Relaxed structures: F-43m AlSb(110) on Fm-3m MgS(100)

5 cells of AlSb(110) on 10 of MgS(100), with [1-11] along [010]; the film is strained by +4.5% and −4.5% in the plane and +0.5% along its normal. The learned potential PET-MAD placed the film on the substrate, for up to three pairs of terminations. DFT then relaxed up to 6 Å on each side of the interface, with the rest of the substrate held and the rest of the film rigid, and the same atoms of each slab alone.

The interface (55 Al, 70 Mg, 70 S and 55 Sb atoms), relaxed in r2SCAN+rVV10:
250
Lattice="-7.3259 7.3259 0 -10.9889 -7.3259 0 0 0 56" pbc="T T F"
S -9.159 -5.498 7.582
S -12.822 -1.835 7.582
S -9.159 -1.835 7.582
S -5.496 -1.835 7.582
S -12.822 1.828 7.582
S -9.159 1.828 7.582
S -5.496 1.828 7.582
S -1.833 1.828 7.582
S -9.159 5.491 7.582
S -5.496 5.491 7.582
Mg -10.992 -3.664 7.765
Mg -7.329 -3.664 7.765
Mg -14.655 -0.001 7.765
Mg -10.992 -0.001 7.765
Mg -7.329 -0.001 7.765
Mg -3.666 -0.001 7.765
Mg -0.003 -0.001 7.765
Mg -10.992 3.662 7.765
Mg -7.329 3.662 7.765
Mg -3.666 3.662 7.765
Mg -9.158 -5.495 10.193
Mg -12.82 -1.832 10.193
Mg -9.158 -1.832 10.193
Mg -5.495 -1.832 10.193
Mg -12.82 1.83 10.193
Mg -9.158 1.83 10.193
Mg -5.495 1.83 10.193
Mg -1.832 1.831 10.193
Mg -9.158 5.494 10.193
Mg -5.495 5.494 10.193
S -10.989 -3.666 10.273
S -7.327 -3.666 10.273
S -14.652 -0.003 10.273
S -10.989 -0.003 10.273
S -7.327 -0.003 10.273
S -3.664 -0.003 10.273
S -10.989 3.66 10.273
S -7.327 3.66 10.273
S -3.664 3.66 10.273
S -7.327 7.323 10.273
S -9.157 -5.494 12.837
Mg -10.989 -3.663 12.837
Mg -7.326 -3.663 12.837
S -12.82 -1.831 12.837
S -9.157 -1.831 12.837
S -5.494 -1.831 12.837
Mg -14.652 0 12.837
Mg -10.989 0 12.837
Mg -7.326 0 12.837
Mg -3.663 0 12.837
Mg 0 0 12.837
S -12.82 1.832 12.837
S -9.157 1.832 12.837
S -5.494 1.832 12.837
S -1.831 1.831 12.837
Mg -10.989 3.663 12.837
Mg -7.326 3.663 12.837
Mg -3.663 3.663 12.837
S -9.157 5.494 12.837
S -5.494 5.494 12.837
Mg -9.157 -5.494 15.427
S -10.989 -3.663 15.427
S -7.326 -3.663 15.427
Mg -12.82 -1.831 15.427
Mg -9.157 -1.831 15.427
Mg -5.494 -1.831 15.427
S -14.652 0 15.427
S -10.989 0 15.427
S -7.326 0 15.427
S -3.663 0 15.427
S 0 0 15.427
Mg -12.82 1.832 15.427
Mg -9.157 1.832 15.427
Mg -5.494 1.832 15.427
Mg -1.831 1.831 15.427
S -10.989 3.663 15.427
S -7.326 3.663 15.427
S -3.663 3.663 15.427
Mg -9.157 5.494 15.427
Mg -5.494 5.494 15.427
S -9.157 -5.494 18.017
Mg -10.989 -3.663 18.017
Mg -7.326 -3.663 18.017
S -12.82 -1.831 18.017
S -9.157 -1.831 18.017
S -5.494 -1.831 18.017
Mg -14.652 0 18.017
Mg -10.989 0 18.017
Mg -7.326 0 18.017
Mg -3.663 0 18.017
Mg 0 0 18.017
S -12.82 1.832 18.017
S -9.157 1.832 18.017
S -5.494 1.832 18.017
S -1.831 1.831 18.017
Mg -10.989 3.663 18.017
Mg -7.326 3.663 18.017
Mg -3.663 3.663 18.017
S -9.157 5.494 18.017
S -5.494 5.494 18.017
S -10.992 -3.658 20.518
Mg -5.473 -1.837 20.538
S -10.942 -0.002 20.504
Mg -5.484 1.841 20.547
Mg -5.511 5.497 20.505
Mg -12.854 -5.454 20.631
S -7.283 -3.628 20.626
Mg -12.854 -1.826 20.582
S -14.719 -0.016 20.616
Mg -12.81 1.817 20.578
S -10.97 3.698 20.568
S -7.315 7.293 20.634
Mg -9.176 -5.49 20.655
Mg -9.135 -1.842 20.653
S -3.727 0.016 20.717
Mg -9.118 1.813 20.68
S -3.762 3.687 20.718
Mg -9.148 5.513 20.674
S -7.229 -0.009 20.794
S -7.258 3.646 20.782
Mg -11.009 -3.627 23.022
S -12.816 -1.737 23.044
Mg -10.975 -0.028 22.987
S -12.752 1.8 23.037
S -12.816 -5.372 23.102
Mg -10.906 3.585 23.082
S -9.204 -5.471 23.203
Mg -7.331 -3.766 23.207
S -9.196 -1.907 23.205
Mg -14.641 0.111 23.227
S -9.193 1.768 23.225
S -9.165 5.522 23.174
Mg -11.057 -7.24 23.252
Mg -3.508 0.044 23.368
Mg -7.481 -0.08 23.495
Mg -7.466 3.673 23.46
Mg -14.529 -3.545 23.594
S -5.303 -2.09 23.804
S -16.508 -1.661 24.032
S -5.316 1.779 23.986
Al -5.553 -2.635 26.159
Sb -13.085 -2.506 26.237
Sb -1.154 0.45 26.201
Sb -13.895 2.098 26.159
Sb -7.262 -0.653 26.335
Al -5.957 1.673 26.29
Sb -7.754 3.583 26.31
Al -6.503 5.912 26.255
Al -12.348 0.061 26.794
Al -11.414 -4.425 26.889
Sb -3.818 -2.327 28.28
Al -2.538 0.068 28.437
Sb -4.364 2.003 28.422
Al -9.261 3.15 28.414
Al -8.551 -1.211 28.529
Sb -16.072 -0.871 28.456
Sb -10.414 0.648 28.494
Al -15.016 1.636 28.52
Sb -9.521 -3.763 28.559
Al -14.297 -2.848 28.582
Al -5.162 -2.724 30.597
Al -5.895 1.637 30.61
Sb -7.777 3.521 30.627
Al -6.62 6.003 30.625
Al -11.046 -4.265 30.701
Sb -12.842 -2.33 30.724
Sb -7.025 -0.84 30.677
Al -11.816 0.185 30.714
Sb -1.149 0.563 30.667
Sb -13.603 2.116 30.709
Sb -9.581 -3.8 32.853
Al -14.338 -2.77 32.854
Sb -3.72 -2.335 32.853
Al -8.477 -1.305 32.854
Sb -16.174 -0.87 32.853
Al -2.616 0.16 32.854
Sb -10.314 0.596 32.853
Al -15.07 1.625 32.854
Sb -4.453 2.061 32.853
Al -9.21 3.09 32.854
Al -11.041 -4.236 35.045
Al -5.18 -2.77 35.045
Sb -12.878 -2.335 35.044
Sb -7.017 -0.87 35.044
Al -11.773 0.16 35.045
Sb -1.156 0.596 35.044
Al -5.913 1.625 35.045
Sb -13.61 2.061 35.044
Sb -7.75 3.526 35.044
Al -6.645 6.021 35.045
Sb -9.581 -3.8 37.235
Al -14.338 -2.77 37.236
Sb -3.72 -2.335 37.235
Al -8.477 -1.305 37.236
Sb -16.174 -0.87 37.235
Al -2.616 0.16 37.236
Sb -10.314 0.596 37.235
Al -15.07 1.625 37.236
Sb -4.453 2.061 37.235
Al -9.21 3.09 37.236
Al -11.041 -4.236 39.426
Al -5.18 -2.77 39.426
Sb -12.878 -2.335 39.425
Sb -7.017 -0.87 39.425
Al -11.773 0.16 39.426
Sb -1.156 0.596 39.425
Al -5.913 1.625 39.426
Sb -13.61 2.061 39.425
Sb -7.75 3.526 39.425
Al -6.645 6.021 39.426
Sb -9.581 -3.8 41.616
Al -14.338 -2.77 41.617
Sb -3.72 -2.335 41.616
Al -8.477 -1.305 41.617
Sb -16.174 -0.87 41.616
Al -2.616 0.16 41.617
Sb -10.314 0.596 41.616
Al -15.07 1.625 41.617
Sb -4.453 2.061 41.616
Al -9.21 3.09 41.617
Al -11.059 -4.246 43.784
Al -5.198 -2.78 43.784
Sb -12.9 -2.342 43.828
Sb -7.039 -0.877 43.828
Al -11.791 0.15 43.784
Sb -1.179 0.588 43.828
Al -5.931 1.615 43.784
Sb -13.633 2.053 43.828
Sb -7.772 3.518 43.828
Al -6.663 6.011 43.784
Sb -9.565 -3.799 45.955
Sb -3.704 -2.334 45.955
Sb -16.158 -0.869 45.955
Sb -10.297 0.597 45.955
Sb -4.437 2.062 45.955
Al -14.31 -2.771 46.09
Al -8.449 -1.306 46.09
Al -2.588 0.159 46.09
Al -15.042 1.624 46.09
Al -9.182 3.09 46.09
Al -11.531 -4.284 47.645
Al -5.67 -2.819 47.645
Al -12.264 0.112 47.645
Al -6.403 1.577 47.645
Al -7.136 5.972 47.645
Sb -13.09 -2.314 48.435
Sb -7.229 -0.849 48.435
Sb -1.368 0.616 48.435
Sb -13.822 2.081 48.435
Sb -7.962 3.546 48.435

The strained slab of F-43m AlSb(110) alone (55 Al and 55 Sb atoms), relaxed in r2SCAN+rVV10:
110
Lattice="-7.3259 7.3259 0 -10.9889 -7.3259 0 0 0 35.84" pbc="T T F"
Sb -13.098 -2.309 6.709
Sb -7.237 -0.843 6.71
Sb -1.376 0.622 6.709
Sb -13.83 2.087 6.709
Sb -7.97 3.553 6.71
Al -11.517 -4.276 7.488
Al -5.656 -2.811 7.488
Al -12.249 0.119 7.488
Al -6.389 1.585 7.488
Al -7.121 5.981 7.488
Al -14.313 -2.737 9.067
Al -8.452 -1.271 9.068
Al -2.592 0.194 9.067
Al -15.046 1.659 9.068
Al -9.185 3.124 9.068
Sb -9.569 -3.765 9.19
Sb -3.709 -2.3 9.19
Sb -16.162 -0.835 9.19
Sb -10.302 0.63 9.19
Sb -4.441 2.095 9.189
Sb -12.903 -2.324 11.325
Sb -7.042 -0.858 11.325
Sb -1.182 0.607 11.325
Sb -13.636 2.072 11.325
Sb -7.775 3.537 11.325
Al -11.057 -4.225 11.371
Al -5.196 -2.76 11.371
Al -11.79 0.171 11.371
Al -5.929 1.636 11.371
Al -6.661 6.032 11.371
Sb -9.584 -3.78 13.538
Al -14.341 -2.75 13.539
Sb -3.724 -2.315 13.538
Al -8.48 -1.285 13.539
Sb -16.178 -0.849 13.538
Al -2.619 0.18 13.539
Sb -10.317 0.616 13.538
Al -15.073 1.645 13.539
Sb -4.456 2.081 13.538
Al -9.213 3.11 13.539
Al -11.044 -4.216 15.73
Al -5.183 -2.75 15.73
Sb -12.881 -2.315 15.729
Sb -7.02 -0.85 15.729
Al -11.777 0.18 15.73
Sb -1.16 0.616 15.729
Al -5.916 1.645 15.73
Sb -13.614 2.081 15.729
Sb -7.753 3.546 15.729
Al -6.649 6.041 15.73
Sb -9.584 -3.78 17.92
Al -14.341 -2.75 17.921
Sb -3.724 -2.315 17.92
Al -8.48 -1.285 17.921
Sb -16.178 -0.849 17.92
Al -2.619 0.18 17.921
Sb -10.317 0.616 17.92
Al -15.073 1.645 17.921
Sb -4.456 2.081 17.92
Al -9.213 3.11 17.921
Al -11.044 -4.216 20.112
Al -5.183 -2.75 20.112
Sb -12.881 -2.315 20.111
Sb -7.02 -0.85 20.111
Al -11.777 0.18 20.112
Sb -1.16 0.616 20.111
Al -5.916 1.645 20.112
Sb -13.614 2.081 20.111
Sb -7.753 3.546 20.111
Al -6.649 6.041 20.112
Sb -9.584 -3.78 22.302
Al -14.341 -2.75 22.302
Sb -3.724 -2.315 22.302
Al -8.48 -1.285 22.302
Sb -16.178 -0.849 22.302
Al -2.619 0.18 22.302
Sb -10.317 0.616 22.302
Al -15.073 1.645 22.302
Sb -4.456 2.081 22.302
Al -9.213 3.11 22.302
Al -11.062 -4.226 24.469
Al -5.202 -2.76 24.469
Sb -12.903 -2.322 24.513
Sb -7.043 -0.857 24.513
Al -11.795 0.17 24.469
Sb -1.182 0.608 24.513
Al -5.934 1.635 24.469
Sb -13.636 2.073 24.513
Sb -7.775 3.538 24.513
Al -6.667 6.031 24.469
Sb -9.568 -3.779 26.641
Sb -3.707 -2.314 26.641
Sb -16.161 -0.849 26.641
Sb -10.301 0.617 26.641
Sb -4.44 2.082 26.641
Al -14.313 -2.751 26.775
Al -8.453 -1.286 26.775
Al -2.592 0.179 26.775
Al -15.046 1.644 26.775
Al -9.185 3.11 26.775
Al -11.534 -4.264 28.33
Al -5.674 -2.799 28.33
Al -12.267 0.132 28.33
Al -6.406 1.597 28.33
Al -7.139 5.992 28.33
Sb -13.093 -2.294 29.12
Sb -7.232 -0.829 29.12
Sb -1.372 0.636 29.12
Sb -13.826 2.101 29.12
Sb -7.965 3.566 29.12
